Relaxed point defects in Mg2MnN2 (I4/mmm)

Each is one defect in a periodic cell, named by the atoms that it adds and removes. Nearby atoms may have rearranged, and its site needn't be the most stable one. Unless it was free, the lattice is the bulk crystal's, which may come from another functional.

One Mg vacancy (Mg27Mn14N28, net moment 0.6 μB), relaxed in r2SCAN+rVV10:
69
Lattice="-9.2493 -3.091 0 -1.5484 -7.7067 6.1898 3.0968 15.4135 0" pbc="T T T"
Mn -6.433 -0.322 0.012
Mn -2.775 -0.211 0.035
Mn 0.063 2.817 0.03
Mn -2.883 3.181 0
Mn -3.269 9.142 0
Mn -6.215 9.505 0.03
Mn -3.377 12.533 0.035
Mn 0.281 12.645 0.012
N -6.132 3.06 1.624
N -0.021 9.263 1.624
N 0 0 1.673
N 0.003 6.145 1.75
N -6.156 6.177 1.75
N -3.084 -3.083 1.838
N -6.165 -0.008 1.838
N -6.221 -3.088 1.912
N -3.028 -0.003 1.912
N -0.002 3.04 1.947
N -3.076 3.076 1.886
N -3.076 6.161 1.893
N -3.077 9.247 1.886
N -6.15 9.283 1.947
Mg -4.625 -1.545 2.13
Mg -7.711 1.493 2.064
Mg -4.592 1.523 2.066
Mg -4.585 4.626 2.079
Mg -1.527 4.614 2.143
Mg -4.625 7.709 2.143
Mg -1.568 7.697 2.079
Mg 1.548 7.707 2.116
Mg -1.561 10.8 2.066
Mg 1.559 10.83 2.064
Mg -7.713 -4.627 2.198
Mg -1.536 1.536 2.198
Mg -7.769 -1.599 2.275
Mg -1.481 -1.492 2.275
Mg -3.105 -3.128 4.047
Mg -6.144 0.037 4.047
Mg -6.18 6.142 3.98
Mg 0.028 6.181 3.98
Mg -9.254 -6.226 4.144
Mg -6.12 -6.227 4.126
Mg -6.124 -3.1 4.103
Mg -3.126 0.009 4.103
Mg -6.154 3.082 4.061
Mg -3.13 3.137 4.126
Mg 0.005 3.135 4.144
Mg -3.076 6.161 4.086
N 1.548 7.707 4.133
Mg 0.002 9.241 4.061
N -1.557 -4.664 4.328
N -4.611 -4.649 4.295
N -4.625 -1.545 4.292
N -7.693 1.573 4.328
N -4.638 1.558 4.295
N -4.653 4.622 4.357
N -1.529 4.65 4.361
N -4.624 7.672 4.361
N -1.499 7.701 4.357
N -7.6 -4.733 4.529
N -1.636 -1.642 4.479
N -7.613 -1.449 4.479
N -1.649 1.642 4.529
Mn -8.087 -4.241 6.11
Mn -8.021 -1.875 6.132
Mn -1.228 -1.216 6.132
Mn -1.162 1.15 6.11
Mn 1.548 7.707 6.071
Mn -4.625 -1.545 6.18
